Relaxed structures from a DFT study of interstitial Li at the inversion domain boundary of the type IDB* on (10-10) in AlN (P63mc)

They can include metastable forms and reference structures, such as a clean host or a free molecule. Learned potentials proposed many of the starting structures, and made any amorphous part.

A guest at one site (Al168LiN168, charge +1), relaxed in r2SCAN:
337
Lattice="9.3213 0 0 0 9.9579 0 0 0 37.7299" pbc="T T T"
Al 0 9.931 0.843
Al 3.112 9.928 0.843
Al 6.209 9.928 0.843
N 0 3.051 0.86
N 3.11 3.051 0.859
N 6.211 3.051 0.859
Al 0 4.951 0.85
Al 3.108 4.95 0.85
Al 6.213 4.95 0.85
N 0 8.031 0.861
N 3.107 8.029 0.861
N 6.214 8.029 0.861
N 1.559 0.562 1.742
N 7.762 0.562 1.742
Al 1.557 2.462 1.737
Al 4.66 2.459 1.746
Al 7.764 2.462 1.737
Al 1.553 7.438 1.742
Al 4.66 7.437 1.743
Al 7.768 7.438 1.742
N 4.66 0.559 1.763
N 1.553 5.541 1.758
N 4.66 5.538 1.761
N 7.768 5.541 1.758
N 1.561 3.055 3.544
N 7.76 3.055 3.544
Al 4.66 4.944 3.543
Al 1.558 4.954 3.541
Al 7.763 4.954 3.541
N 4.66 8.027 3.549
Al 1.57 9.926 3.513
Al 4.66 9.928 3.549
Al 7.751 9.926 3.513
N 4.66 3.042 3.555
N 1.552 8.027 3.555
N 7.769 8.027 3.555
N 0 0.586 4.368
Al 0 2.483 4.401
Al 3.106 2.451 4.434
Al 6.215 2.451 4.434
Al 0 7.435 4.434
Al 3.113 7.429 4.426
Al 6.208 7.429 4.426
N 3.1 0.552 4.459
N 6.221 0.552 4.459
N 0 5.538 4.458
N 3.108 5.532 4.455
N 6.213 5.532 4.455
Al 0 0.047 6.101
N 0 3.03 6.228
N 3.103 3.034 6.244
N 6.218 3.034 6.244
Al 0 4.921 6.239
Al 3.114 4.924 6.243
Al 6.207 4.924 6.243
N 3.113 8.023 6.234
N 6.208 8.023 6.234
N 0 8.068 6.262
Al 3.102 9.914 6.256
Al 6.219 9.914 6.256
N 1.512 0.516 7.14
N 4.66 0.537 7.126
N 7.808 0.516 7.14
Al 1.549 2.462 7.11
Al 4.66 2.459 7.111
Al 7.772 2.462 7.11
N 1.553 5.502 7.118
N 4.66 5.516 7.119
N 7.768 5.502 7.118
Al 1.585 7.391 7.067
Al 4.66 7.437 7.104
Al 7.736 7.391 7.067
Li 0 9.022 8.055
Al 1.585 0.696 9.044
Al 4.66 0.651 9.007
Al 7.736 0.696 9.044
N 1.553 2.585 8.993
N 4.66 2.572 8.992
N 7.768 2.585 8.993
Al 1.549 5.625 9.001
Al 4.66 5.628 9
Al 7.772 5.625 9
N 1.512 7.572 8.97
N 4.66 7.551 8.985
N 7.809 7.572 8.97
N 0 0.019 9.849
N 3.113 0.064 9.877
N 6.208 0.064 9.877
Al 0 3.166 9.872
Al 3.114 3.163 9.868
Al 6.207 3.163 9.868
N 0 5.058 9.883
N 3.103 5.054 9.867
N 6.218 5.054 9.867
Al 3.102 8.132 9.855
Al 6.219 8.132 9.855
Al 0 8.041 10.01
Al 0 0.652 11.677
Al 3.113 0.658 11.684
Al 6.208 0.658 11.684
N 0 2.55 11.653
N 3.108 2.555 11.656
N 6.213 2.556 11.656
Al 0 5.605 11.71
Al 3.106 5.637 11.677
Al 6.215 5.637 11.677
N 0 7.501 11.743
N 3.099 7.536 11.651
N 6.221 7.536 11.651
N 1.552 0.061 12.556
N 4.66 0.06 12.562
N 7.769 0.061 12.556
Al 1.558 3.134 12.57
Al 4.66 3.144 12.567
Al 7.763 3.134 12.57
N 1.561 5.032 12.567
N 4.66 5.046 12.555
N 7.76 5.032 12.567
Al 1.57 8.119 12.598
Al 4.66 8.118 12.562
Al 7.751 8.119 12.598
N 4.66 2.55 14.35
N 4.66 7.529 14.348
Al 1.553 0.65 14.369
Al 7.768 0.65 14.369
Al 4.66 0.65 14.368
N 1.553 2.547 14.352
N 7.768 2.547 14.352
Al 1.557 5.625 14.373
Al 4.66 5.629 14.365
Al 7.764 5.625 14.373
N 1.559 7.526 14.369
N 7.762 7.526 14.369
N 0 0.057 15.249
N 3.107 0.059 15.25
N 6.214 0.059 15.25
Al 0 3.137 15.261
Al 3.108 3.137 15.261
Al 6.213 3.137 15.261
N 0 5.037 15.251
N 3.11 5.036 15.252
N 6.211 5.036 15.252
Al 0 8.115 15.268
Al 3.112 8.117 15.268
Al 6.209 8.117 15.268
N 0 2.547 17.043
N 3.107 2.547 17.043
N 6.214 2.547 17.043
N 0 7.526 17.048
N 3.109 7.526 17.048
N 6.212 7.526 17.048
Al 0 0.648 17.055
Al 3.107 0.648 17.055
Al 6.214 0.648 17.055
Al 0 5.626 17.057
Al 3.108 5.626 17.057
Al 6.213 5.626 17.057
N 1.553 0.058 17.94
N 4.66 0.058 17.94
N 7.767 0.058 17.94
Al 1.554 3.137 17.949
Al 4.66 3.137 17.95
Al 7.767 3.137 17.949
N 1.554 5.037 17.94
N 4.66 5.036 17.942
N 7.767 5.037 17.94
Al 1.554 8.116 17.951
Al 4.66 8.117 17.954
Al 7.767 8.116 17.951
Al 1.553 0.648 19.742
Al 4.66 0.648 19.742
Al 7.768 0.648 19.742
N 1.553 2.548 19.734
N 4.66 2.548 19.734
N 7.768 2.548 19.734
Al 1.554 5.627 19.742
Al 4.66 5.627 19.743
Al 7.767 5.627 19.742
N 1.554 7.526 19.736
N 4.66 7.526 19.737
N 7.767 7.526 19.736
N 0 0.059 20.629
N 3.107 0.059 20.63
N 6.214 0.059 20.63
Al 0 3.138 20.635
Al 3.107 3.138 20.636
Al 6.214 3.138 20.636
N 0 5.037 20.63
N 3.107 5.037 20.63
N 6.214 5.037 20.63
Al 0 8.117 20.636
Al 3.107 8.117 20.637
Al 6.214 8.117 20.637
Al 0 0.648 22.43
Al 3.107 0.648 22.43
Al 6.214 0.648 22.43
N 0 2.549 22.424
N 3.107 2.549 22.424
N 6.214 2.549 22.424
Al 0 5.627 22.43
Al 3.107 5.627 22.43
Al 6.214 5.627 22.43
N 0 7.528 22.424
N 3.107 7.528 22.425
N 6.214 7.528 22.425
N 1.553 0.061 23.319
N 4.66 0.061 23.319
N 7.768 0.061 23.319
Al 1.553 3.143 23.318
Al 4.66 3.143 23.318
Al 7.768 3.143 23.318
N 1.553 5.04 23.319
N 4.66 5.04 23.319
N 7.768 5.04 23.319
Al 1.553 8.122 23.318
Al 4.66 8.122 23.319
Al 7.768 8.122 23.318
Al 1.553 0.655 25.121
Al 4.66 0.655 25.121
Al 7.768 0.655 25.121
N 1.553 2.545 25.11
N 4.66 2.545 25.111
N 7.768 2.545 25.11
Al 1.553 5.634 25.122
Al 4.66 5.634 25.122
Al 7.768 5.634 25.122
N 1.553 7.524 25.111
N 4.66 7.524 25.111
N 7.768 7.524 25.111
N 0 0.073 25.982
N 3.107 0.073 25.982
N 6.214 0.073 25.982
Al 0 3.132 25.979
Al 3.107 3.132 25.979
Al 6.214 3.132 25.979
N 0 5.052 25.982
N 3.107 5.052 25.982
N 6.214 5.052 25.982
Al 0 8.11 25.979
Al 3.107 8.11 25.979
Al 6.214 8.11 25.979
N 0 3.036 27.858
N 3.107 3.036 27.858
N 6.214 3.036 27.858
Al 0 4.956 27.862
Al 3.107 4.956 27.862
Al 6.214 4.956 27.862
N 0 8.015 27.859
N 3.107 8.015 27.859
N 6.214 8.015 27.859
Al 0 9.935 27.862
Al 3.107 9.935 27.862
Al 6.214 9.935 27.862
N 1.553 0.564 28.73
N 4.66 0.564 28.73
N 7.768 0.564 28.73
Al 1.553 2.454 28.719
Al 4.66 2.454 28.719
Al 7.768 2.454 28.719
N 1.553 5.543 28.73
N 4.66 5.543 28.73
N 7.768 5.543 28.73
Al 1.553 7.433 28.719
Al 4.66 7.433 28.719
Al 7.768 7.433 28.719
N 1.553 3.048 30.521
N 4.66 3.048 30.521
N 7.768 3.048 30.521
Al 1.553 4.945 30.523
Al 4.66 4.945 30.523
Al 7.768 4.945 30.523
N 1.553 8.027 30.522
N 4.66 8.027 30.522
N 7.768 8.027 30.522
Al 1.553 9.924 30.522
Al 4.66 9.924 30.522
Al 7.768 9.924 30.522
N 0 0.56 31.416
N 3.107 0.56 31.416
N 6.214 0.56 31.416
Al 0 2.461 31.411
Al 3.107 2.461 31.41
Al 6.214 2.461 31.41
N 0 5.539 31.417
N 3.107 5.539 31.417
N 6.214 5.539 31.417
Al 0 7.44 31.411
Al 3.107 7.439 31.411
Al 6.214 7.439 31.411
N 0 3.05 33.211
N 3.107 3.051 33.21
N 6.214 3.051 33.21
Al 0 4.95 33.205
Al 3.107 4.95 33.205
Al 6.214 4.95 33.205
N 0 8.029 33.211
N 3.107 8.029 33.211
N 6.214 8.029 33.211
Al 0 9.929 33.204
Al 3.107 9.928 33.203
Al 6.214 9.928 33.203
N 1.554 0.561 34.105
N 4.66 0.561 34.104
N 7.767 0.561 34.105
Al 1.554 2.461 34.098
Al 4.66 2.461 34.097
Al 7.767 2.461 34.098
N 1.553 5.54 34.107
N 4.66 5.54 34.106
N 7.768 5.54 34.107
Al 1.553 7.44 34.099
Al 4.66 7.44 34.098
Al 7.768 7.44 34.099
N 1.554 3.051 35.9
N 4.66 3.052 35.898
N 7.767 3.051 35.9
Al 1.554 4.951 35.892
Al 4.66 4.951 35.891
Al 7.767 4.951 35.892
N 1.553 8.03 35.901
N 4.66 8.03 35.9
N 7.767 8.03 35.901
Al 1.554 9.93 35.889
Al 4.66 9.929 35.887
Al 7.767 9.93 35.889
N 0 0.562 36.792
N 3.109 0.562 36.793
N 6.212 0.562 36.793
Al 0 2.462 36.784
Al 3.108 2.462 36.784
Al 6.213 2.462 36.784
N 0 5.541 36.798
N 3.107 5.541 36.797
N 6.214 5.541 36.797
Al 0 7.44 36.786
Al 3.107 7.439 36.786
Al 6.214 7.439 36.786

A guest at one site (Al168LiN168, charge +1), relaxed in r2SCAN:
337
Lattice="9.3213 0 0 0 9.9579 0 0 0 37.7299" pbc="T T T"
Al 3.12 4.937 0.831
Al 9.309 4.937 0.831
N 0.003 3.038 0.871
N 3.105 3.038 0.871
N 6.214 3.038 0.859
Al 6.214 4.938 0.854
N 3.113 8.023 0.86
N 6.214 8.012 0.866
N 9.316 8.023 0.86
Al 3.11 9.921 0.853
Al 6.214 9.912 0.852
Al 9.319 9.921 0.853
Al 4.667 2.442 1.741
Al 7.762 2.442 1.741
N 1.554 5.549 1.7
Al 1.554 7.449 1.726
Al 4.661 7.423 1.75
Al 7.768 7.423 1.75
N 1.554 0.549 1.772
N 4.662 0.543 1.765
N 7.767 0.543 1.765
Al 1.554 2.449 1.758
N 4.657 5.522 1.766
N 7.772 5.522 1.766
Al 1.554 5.021 3.443
N 4.672 3.029 3.546
N 7.757 3.029 3.546
Al 1.554 9.893 3.548
Al 4.669 9.896 3.546
Al 7.76 9.896 3.546
N 1.554 3.061 3.588
Al 4.661 4.931 3.552
Al 7.768 4.931 3.552
N 1.554 7.99 3.55
N 4.66 7.998 3.558
N 7.768 7.998 3.558
Al 3.159 2.388 4.411
Al 6.214 2.435 4.441
Al 9.27 2.388 4.411
Al 3.109 7.417 4.449
Al 9.32 7.417 4.449
N 3.109 0.518 4.453
N 6.214 0.54 4.45
N 9.32 0.518 4.453
N 0.021 5.502 4.468
N 3.086 5.502 4.468
N 6.214 5.518 4.461
Al 6.214 7.418 4.452
Li 1.554 3.863 5.333
N 6.214 3.044 6.239
N 0.031 3.069 6.226
N 3.076 3.069 6.226
N 3.112 8.006 6.249
N 6.214 8.037 6.246
N 9.317 8.006 6.249
Al 6.214 4.933 6.259
Al 3.188 5.01 6.315
Al 9.241 5.01 6.315
Al 3.109 9.896 6.262
Al 6.214 9.925 6.254
Al 9.32 9.896 6.262
N 1.554 0.517 7.134
N 4.654 0.546 7.116
N 7.775 0.546 7.116
Al 4.654 2.463 7.115
Al 7.775 2.463 7.115
N 1.554 5.502 7.105
Al 1.554 7.442 7.125
Al 4.677 7.466 7.14
Al 7.752 7.466 7.14
Al 1.554 2.408 7.18
N 4.702 5.542 7.153
N 7.727 5.542 7.153
Al 1.554 0.617 9.036
Al 4.66 0.645 9.011
Al 7.769 0.645 9.011
N 1.554 2.545 9.02
N 4.657 2.568 8.986
N 7.772 2.568 8.986
Al 1.554 5.617 9.017
Al 4.671 5.635 9.04
Al 7.758 5.635 9.04
N 1.554 7.535 8.994
N 4.664 7.552 9.008
N 7.765 7.552 9.008
N 3.112 0.052 9.878
N 6.214 0.066 9.87
N 9.317 0.052 9.878
Al 3.112 3.144 9.881
Al 6.214 3.145 9.869
Al 9.317 3.144 9.881
N 0 5.035 9.871
N 3.108 5.035 9.871
N 6.214 5.035 9.888
Al 0 8.122 9.88
Al 3.107 8.122 9.88
Al 6.214 8.136 9.886
Al 3.109 0.654 11.686
Al 6.214 0.657 11.682
Al 9.32 0.654 11.686
N 3.11 2.551 11.665
N 6.214 2.553 11.659
N 9.319 2.551 11.665
Al 0.002 5.632 11.685
Al 3.106 5.632 11.685
Al 6.214 5.635 11.693
N 0.001 7.529 11.666
N 3.106 7.529 11.666
N 6.214 7.532 11.669
N 1.554 0.061 12.561
N 4.662 0.061 12.562
N 7.767 0.061 12.562
Al 1.554 3.137 12.572
Al 4.663 3.139 12.572
Al 7.766 3.139 12.572
N 1.554 5.038 12.561
N 4.659 5.04 12.564
N 7.77 5.04 12.564
Al 1.554 8.118 12.573
Al 4.66 8.119 12.574
Al 7.769 8.119 12.574
Al 1.554 0.65 14.367
Al 4.662 0.65 14.367
Al 7.767 0.65 14.367
N 1.554 2.549 14.355
N 4.662 2.549 14.355
N 7.767 2.549 14.355
Al 1.554 5.628 14.368
Al 4.66 5.629 14.369
Al 7.769 5.629 14.369
N 1.554 7.528 14.356
N 4.661 7.528 14.357
N 7.768 7.528 14.357
N 0 0.059 15.251
N 3.107 0.059 15.251
N 6.214 0.059 15.252
Al 0 3.138 15.26
Al 3.108 3.138 15.26
Al 6.214 3.139 15.261
N 0.001 5.038 15.252
N 3.107 5.038 15.252
N 6.214 5.038 15.252
Al 0 8.118 15.262
Al 3.107 8.118 15.262
Al 6.214 8.118 15.261
N 0 2.548 17.045
N 3.107 2.548 17.045
N 6.214 2.548 17.046
N 0 7.527 17.046
N 3.107 7.527 17.046
N 6.214 7.527 17.046
Al 0 0.649 17.053
Al 3.107 0.649 17.053
Al 6.214 0.649 17.054
Al 0 5.627 17.054
Al 3.107 5.627 17.054
Al 6.214 5.628 17.054
N 1.554 0.059 17.941
N 4.661 0.059 17.941
N 7.768 0.059 17.941
Al 1.554 3.138 17.948
Al 4.661 3.138 17.948
Al 7.768 3.138 17.948
N 1.554 5.037 17.942
N 4.661 5.037 17.942
N 7.768 5.037 17.942
Al 1.554 8.117 17.948
Al 4.661 8.117 17.948
Al 7.768 8.117 17.948
Al 1.554 0.649 19.74
Al 4.661 0.649 19.74
Al 7.768 0.649 19.74
N 1.554 2.548 19.735
N 4.661 2.548 19.735
N 7.768 2.548 19.735
Al 1.554 5.627 19.741
Al 4.661 5.627 19.741
Al 7.768 5.627 19.741
N 1.554 7.527 19.736
N 4.661 7.527 19.736
N 7.768 7.527 19.736
N 0 0.059 20.631
N 3.107 0.059 20.631
N 6.214 0.059 20.631
Al 0 3.139 20.634
Al 3.107 3.139 20.634
Al 6.214 3.139 20.634
N 0 5.038 20.631
N 3.107 5.038 20.631
N 6.214 5.038 20.631
Al 0 8.118 20.634
Al 3.107 8.118 20.634
Al 6.214 8.118 20.634
Al 0 0.649 22.428
Al 3.107 0.649 22.428
Al 6.214 0.649 22.428
N 0 2.549 22.425
N 3.107 2.549 22.425
N 6.214 2.549 22.425
Al 0 5.628 22.428
Al 3.107 5.628 22.428
Al 6.214 5.628 22.428
N 0 7.528 22.425
N 3.107 7.528 22.425
N 6.214 7.528 22.425
N 1.554 0.061 23.321
N 4.661 0.061 23.321
N 7.768 0.061 23.321
Al 1.554 3.143 23.316
Al 4.661 3.143 23.316
Al 7.768 3.143 23.316
N 1.554 5.04 23.321
N 4.661 5.04 23.321
N 7.768 5.04 23.321
Al 1.554 8.122 23.316
Al 4.661 8.122 23.316
Al 7.768 8.122 23.316
Al 1.554 0.655 25.12
Al 4.661 0.655 25.12
Al 7.768 0.655 25.12
N 1.554 2.545 25.112
N 4.661 2.545 25.112
N 7.768 2.545 25.112
Al 1.554 5.634 25.12
Al 4.661 5.634 25.12
Al 7.768 5.634 25.12
N 1.554 7.524 25.112
N 4.661 7.524 25.112
N 7.768 7.524 25.112
N 0 0.073 25.984
N 3.107 0.073 25.984
N 6.214 0.073 25.984
Al 0 3.131 25.978
Al 3.107 3.131 25.978
Al 6.214 3.131 25.978
N 0 5.052 25.984
N 3.107 5.052 25.984
N 6.214 5.052 25.984
Al 0 8.11 25.978
Al 3.107 8.11 25.978
Al 6.214 8.11 25.978
N 0 3.035 27.86
N 3.107 3.035 27.86
N 6.214 3.035 27.86
Al 0 4.955 27.861
Al 3.107 4.955 27.861
Al 6.214 4.955 27.861
N 0 8.014 27.86
N 3.107 8.014 27.86
N 6.214 8.014 27.86
Al 0 9.934 27.861
Al 3.107 9.934 27.861
Al 6.214 9.934 27.861
N 1.554 0.562 28.733
N 4.661 0.562 28.733
N 7.768 0.562 28.733
Al 1.554 2.452 28.718
Al 4.661 2.452 28.718
Al 7.768 2.452 28.718
N 1.554 5.541 28.732
N 4.661 5.541 28.732
N 7.768 5.541 28.732
Al 1.554 7.431 28.718
Al 4.661 7.431 28.718
Al 7.768 7.431 28.718
N 1.554 3.045 30.524
N 4.661 3.045 30.524
N 7.768 3.045 30.524
Al 1.554 4.942 30.521
Al 4.661 4.941 30.521
Al 7.768 4.941 30.521
N 1.554 8.024 30.524
N 4.661 8.024 30.524
N 7.768 8.024 30.524
Al 1.554 9.921 30.522
Al 4.661 9.921 30.522
Al 7.768 9.921 30.522
N 0 0.555 31.42
N 3.107 0.555 31.42
N 6.214 0.555 31.42
Al 0 2.456 31.41
Al 3.107 2.456 31.41
Al 6.214 2.456 31.41
N 0 5.534 31.418
N 3.107 5.534 31.418
N 6.214 5.534 31.417
Al 0 7.435 31.41
Al 3.107 7.435 31.41
Al 6.214 7.435 31.409
N 0 3.044 33.214
N 3.107 3.044 33.214
N 6.214 3.044 33.214
Al 0 4.943 33.203
Al 3.108 4.943 33.203
Al 6.214 4.943 33.201
N 0 8.023 33.213
N 3.108 8.023 33.213
N 6.214 8.023 33.212
Al 0 9.922 33.205
Al 3.107 9.922 33.205
Al 6.214 9.922 33.205
N 1.554 0.554 34.111
N 4.661 0.554 34.11
N 7.768 0.554 34.11
Al 1.554 2.454 34.099
Al 4.66 2.453 34.099
Al 7.769 2.453 34.099
N 1.554 5.534 34.106
N 4.662 5.533 34.106
N 7.767 5.533 34.106
Al 1.554 7.433 34.098
Al 4.662 7.433 34.097
Al 7.767 7.433 34.097
N 1.554 3.043 35.905
N 4.66 3.041 35.905
N 7.769 3.041 35.905
Al 1.554 4.943 35.887
Al 4.664 4.941 35.886
Al 7.765 4.941 35.886
N 1.554 8.021 35.903
N 4.663 8.022 35.902
N 7.766 8.022 35.902
Al 1.554 9.921 35.893
Al 4.661 9.921 35.892
Al 7.768 9.921 35.892
N 0.001 0.553 36.802
N 3.107 0.553 36.802
N 6.214 0.55 36.802
Al 6.214 2.449 36.784
Al 0.002 2.45 36.788
Al 3.106 2.45 36.788
N 3.112 5.532 36.789
N 6.214 5.53 36.801
N 9.317 5.532 36.789
Al 3.11 7.432 36.783
Al 6.214 7.43 36.787
Al 9.319 7.432 36.783

A guest at one site (Al168LiN168, charge +1), relaxed in r2SCAN:
337
Lattice="9.3213 0 0 0 9.9579 0 0 0 37.7299" pbc="T T T"
N 0 3.04 0.86
N 3.108 3.041 0.86
N 6.215 3.04 0.86
Al 0 4.94 0.854
Al 3.108 4.94 0.854
Al 6.215 4.94 0.854
N 0 8.019 0.861
N 3.108 8.019 0.861
N 6.215 8.019 0.861
Al 0 9.919 0.854
Al 3.108 9.919 0.854
Al 6.215 9.919 0.854
Al 1.554 2.45 1.747
Al 4.661 2.45 1.747
Al 7.768 2.45 1.747
Al 1.554 7.429 1.748
Al 4.661 7.429 1.748
Al 7.768 7.429 1.748
N 1.554 0.55 1.756
N 4.661 0.55 1.756
N 7.768 0.55 1.756
N 1.554 5.53 1.757
N 4.661 5.53 1.757
N 7.768 5.529 1.756
N 1.555 3.039 3.55
N 4.66 3.039 3.55
Al 1.554 4.94 3.543
Al 4.661 4.94 3.543
Al 7.768 4.939 3.542
Al 1.554 9.918 3.542
Al 4.661 9.918 3.542
Al 7.768 9.918 3.542
N 7.768 3.038 3.55
N 1.554 8.018 3.551
N 4.661 8.018 3.551
N 7.768 8.018 3.55
N 0.001 0.548 4.446
N 3.108 0.549 4.447
N 6.214 0.548 4.446
Al 0.002 2.445 4.428
Al 3.108 2.446 4.43
Al 6.214 2.445 4.428
N 0 5.527 4.447
N 3.108 5.528 4.447
N 6.215 5.527 4.447
Al 0 7.424 4.43
Al 3.108 7.425 4.43
Al 6.215 7.424 4.43
N 0.002 3.043 6.235
N 3.108 3.044 6.238
N 6.213 3.043 6.235
Al 3.108 4.934 6.235
Al 6.216 4.933 6.235
Al 9.32 4.933 6.235
N 0 8.021 6.238
N 3.108 8.024 6.238
N 6.215 8.021 6.238
Al 0.001 9.911 6.234
Al 3.108 9.914 6.236
Al 6.214 9.911 6.234
N 1.554 0.537 7.112
N 4.661 0.537 7.112
N 7.768 0.533 7.105
Al 1.555 2.457 7.092
Al 4.66 2.457 7.092
Al 7.768 2.453 7.082
N 1.552 5.516 7.109
N 4.663 5.516 7.109
N 7.768 5.512 7.118
Al 1.554 7.438 7.092
Al 4.661 7.438 7.092
Al 7.768 7.434 7.096
Al 1.552 0.638 8.98
Al 4.664 0.638 8.98
Al 7.768 0.631 8.971
N 1.555 2.559 8.989
N 4.66 2.559 8.989
N 7.768 2.555 8.968
Al 1.549 5.618 8.972
Al 4.666 5.618 8.972
Al 7.768 5.616 8.987
N 1.555 7.536 8.986
N 4.66 7.536 8.986
N 7.768 7.53 8.991
Al 3.108 3.147 9.838
Al 6.223 3.141 9.818
Al 9.313 3.141 9.818
N 3.108 5.037 9.846
Al 0.001 8.115 9.84
Al 3.108 8.137 9.829
Al 6.214 8.115 9.84
N 6.217 0.046 9.856
N 9.32 0.046 9.856
N 3.108 0.066 9.863
N 0.005 5.03 9.871
N 6.21 5.03 9.871
Al 6.231 0.631 11.639
Al 9.305 0.631 11.639
Al 3.108 0.66 11.65
N 6.254 2.53 11.621
N 9.282 2.53 11.621
Al 3.108 5.692 11.587
N 3.108 7.561 11.65
N 3.108 2.575 11.673
Al 0.007 5.633 11.658
Al 6.208 5.633 11.658
N 0.008 7.528 11.659
N 6.207 7.528 11.659
N 1.55 0.087 12.55
N 4.665 0.087 12.55
Al 1.471 3.064 12.495
Al 4.744 3.064 12.495
Al 7.768 3.145 12.545
Al 1.551 8.143 12.546
Al 4.665 8.143 12.546
N 7.768 0.053 12.555
N 1.583 5.022 12.571
N 4.632 5.022 12.571
N 7.768 5.045 12.557
Al 7.768 8.112 12.551
Li 3.108 4.248 13.454
Al 7.768 0.662 14.346
N 1.573 2.58 14.334
N 4.642 2.58 14.334
N 7.768 2.565 14.339
N 1.551 7.565 14.348
N 4.664 7.565 14.348
Al 1.552 0.662 14.35
Al 4.663 0.662 14.35
Al 7.768 5.645 14.354
Al 1.499 5.694 14.384
Al 4.716 5.694 14.384
N 7.768 7.542 14.35
N 0.001 0.085 15.244
N 6.214 0.085 15.244
N 3.108 5.024 15.21
N 3.108 0.092 15.251
Al -0.001 3.153 15.251
Al 6.216 3.153 15.251
N 6.226 5.053 15.255
N 9.31 5.053 15.255
Al 3.108 8.149 15.254
Al 6.224 8.146 15.257
Al 9.313 8.146 15.257
Al 3.108 3.067 15.352
N 0.004 2.561 17.036
N 6.211 2.561 17.036
Al 3.108 5.634 17.041
N 3.108 7.533 17.029
N 6.216 7.539 17.037
N 9.32 7.539 17.037
Al 3.108 0.635 17.074
Al 0 0.66 17.052
Al 6.215 0.66 17.052
N 3.108 2.535 17.097
Al 6.221 5.641 17.06
Al 9.315 5.641 17.06
N 1.549 0.06 17.941
N 4.666 0.06 17.941
N 7.768 0.07 17.936
Al 7.768 3.145 17.948
N 1.556 5.044 17.929
N 4.659 5.044 17.929
N 7.768 5.044 17.942
Al 1.551 8.119 17.948
Al 4.664 8.119 17.948
Al 7.768 8.128 17.95
Al 1.542 3.146 17.969
Al 4.673 3.146 17.969
Al 1.552 0.649 19.748
Al 4.663 0.649 19.748
Al 7.768 0.652 19.744
N 1.55 2.55 19.741
N 4.665 2.55 19.741
N 7.768 2.552 19.73
Al 1.556 5.631 19.743
Al 4.66 5.631 19.743
Al 7.768 5.632 19.747
N 1.554 7.529 19.729
N 4.661 7.529 19.729
N 7.768 7.531 19.73
N 3.108 0.06 20.627
N 6.216 0.06 20.629
N 9.32 0.06 20.629
Al 3.108 3.139 20.643
Al 6.218 3.141 20.644
Al 9.319 3.141 20.644
N 0.002 5.04 20.626
N 3.108 5.038 20.625
N 6.213 5.04 20.626
Al 0 8.119 20.638
Al 3.108 8.119 20.637
Al 6.215 8.119 20.638
Al 0 0.647 22.435
Al 3.108 0.647 22.435
Al 6.215 0.647 22.435
N -0.001 2.548 22.425
N 3.108 2.547 22.424
N 6.216 2.548 22.425
Al 0.001 5.626 22.434
Al 3.108 5.626 22.433
Al 6.214 5.626 22.434
N 0.001 7.527 22.421
N 3.108 7.526 22.42
N 6.214 7.527 22.421
N 1.554 0.057 23.317
N 4.661 0.057 23.317
N 7.768 0.057 23.319
Al 1.554 3.139 23.323
Al 4.661 3.139 23.323
Al 7.768 3.14 23.325
N 1.554 5.036 23.317
N 4.661 5.036 23.317
N 7.768 5.037 23.317
Al 1.554 8.118 23.321
Al 4.661 8.118 23.321
Al 7.768 8.118 23.322
Al 1.554 0.649 25.127
Al 4.661 0.649 25.127
Al 7.768 0.649 25.127
N 1.554 2.538 25.11
N 4.661 2.538 25.11
N 7.768 2.538 25.111
Al 1.554 5.628 25.126
Al 4.661 5.628 25.126
Al 7.768 5.628 25.126
N 1.554 7.517 25.108
N 4.661 7.517 25.108
N 7.768 7.517 25.108
N 0.001 0.065 25.982
N 3.108 0.065 25.982
N 6.215 0.065 25.982
Al 0.001 3.124 25.984
Al 3.108 3.124 25.984
Al 6.214 3.124 25.984
N 0 5.044 25.981
N 3.108 5.044 25.981
N 6.215 5.044 25.981
Al 0 8.103 25.983
Al 3.108 8.103 25.983
Al 6.215 8.103 25.983
N 0 3.027 27.858
N 3.108 3.027 27.858
N 6.215 3.027 27.858
Al 0 4.947 27.867
Al 3.108 4.947 27.867
Al 6.215 4.947 27.867
N 0 8.005 27.857
N 3.108 8.005 27.857
N 6.215 8.005 27.857
Al 0 9.926 27.867
Al 3.108 9.926 27.867
Al 6.215 9.926 27.867
N 1.554 0.554 28.73
N 4.661 0.554 28.73
N 7.768 0.554 28.73
Al 1.554 2.444 28.725
Al 4.661 2.444 28.725
Al 7.768 2.444 28.725
N 1.554 5.534 28.73
N 4.661 5.534 28.73
N 7.768 5.534 28.73
Al 1.554 7.423 28.724
Al 4.661 7.423 28.724
Al 7.768 7.423 28.724
N 1.554 3.038 30.521
N 4.661 3.038 30.521
N 7.768 3.038 30.521
Al 1.554 4.935 30.528
Al 4.661 4.935 30.528
Al 7.768 4.935 30.528
N 1.554 8.017 30.521
N 4.661 8.017 30.521
N 7.768 8.017 30.521
Al 1.554 9.914 30.528
Al 4.661 9.914 30.528
Al 7.768 9.914 30.528
N 0 0.55 31.417
N 3.108 0.55 31.417
N 6.215 0.55 31.417
Al 0 2.451 31.417
Al 3.108 2.451 31.417
Al 6.215 2.451 31.417
N 0 5.529 31.417
N 3.108 5.529 31.417
N 6.215 5.529 31.417
Al 0 7.43 31.416
Al 3.108 7.43 31.416
Al 6.215 7.43 31.416
N 0 3.04 33.211
N 3.108 3.04 33.211
N 6.215 3.04 33.211
Al 0 4.94 33.211
Al 3.108 4.94 33.211
Al 6.215 4.94 33.211
N 0 8.019 33.211
N 3.108 8.019 33.211
N 6.215 8.019 33.211
Al 0 9.919 33.211
Al 3.108 9.919 33.211
Al 6.215 9.919 33.211
N 1.554 0.551 34.106
N 4.661 0.551 34.106
N 7.768 0.551 34.107
Al 1.554 2.451 34.104
Al 4.661 2.451 34.104
Al 7.768 2.451 34.105
N 1.554 5.53 34.107
N 4.661 5.53 34.107
N 7.768 5.53 34.107
Al 1.554 7.43 34.105
Al 4.661 7.43 34.105
Al 7.768 7.43 34.105
N 1.554 3.041 35.9
N 4.661 3.041 35.9
N 7.768 3.041 35.901
Al 1.554 4.941 35.897
Al 4.661 4.941 35.897
Al 7.768 4.941 35.897
N 1.554 8.02 35.901
N 4.661 8.02 35.901
N 7.768 8.02 35.901
Al 1.554 9.919 35.897
Al 4.661 9.919 35.897
Al 7.768 9.919 35.897
N 0 0.551 36.796
N 3.108 0.551 36.796
N 6.215 0.551 36.796
Al 0 2.451 36.791
Al 3.108 2.451 36.791
Al 6.215 2.451 36.791
N 0 5.53 36.796
N 3.108 5.53 36.796
N 6.215 5.53 36.796
Al 0 7.43 36.791
Al 3.108 7.43 36.792
Al 6.215 7.43 36.791
